Relaxed surfaces of PtTe2 (P-3m1)

Miller indices refer to the conventional cell with roughly a = 4.0 Å, c = 5.2 Å. A slab's termination, or an adsorbate's site, needn't be the most stable one. Unless it was free, the lattice is the bulk crystal's, which may come from another functional.

A (0001) slab with OH added as an adsorbate (HOPt6Te12), relaxed in r2SCAN with the first 9 atoms held:
20
Lattice="0 6.9995 0 -6.0618 3.4998 0 0 0 22.2822" pbc="T T F"
Te -2.021 1.167 5.75
Te -4.041 4.666 5.75
Te 0 4.666 5.75
Pt 0 0 7.138
Pt -2.021 3.5 7.138
Pt -4.041 7 7.138
Te -4.041 2.333 8.487
Te 0 2.333 8.487
Te -2.021 5.833 8.487
Te -1.912 1.219 11.115
Te -4.045 4.694 11.278
Te -6.029 8.15 11.286
Pt -3.99 7.019 12.533
Pt -2.018 3.49 12.569
Pt -0.005 6.996 12.588
Te -2.045 5.818 13.94
Te -4.041 9.305 13.939
Te -0.146 2.248 14.075
O -1.518 1.338 15.377
H -1.65 1.915 16.14

A (0001) slab with OH added as an adsorbate (HOPt6Te12), relaxed in r2SCAN with the first 9 atoms held:
20
Lattice="0 6.9995 0 -6.0618 3.4998 0 0 0 22.2822" pbc="T T F"
Te -2.021 1.167 5.75
Te -4.041 4.666 5.75
Te 0 4.666 5.75
Pt 0 0 7.138
Pt -2.021 3.5 7.138
Pt -4.041 7 7.138
Te -4.041 2.333 8.487
Te 0 2.333 8.487
Te -2.021 5.833 8.487
Te -1.993 1.151 11.095
Te -0.006 4.647 11.26
Te -4.027 4.681 11.26
Pt -0.001 0 12.527
Pt -2.03 3.493 12.545
Pt -4.04 7.011 12.545
Te -4.045 2.335 13.924
Te -0.071 2.295 13.961
Te -2.023 5.914 13.961
O -1.847 1.067 15.113
H -1.656 0.956 16.053
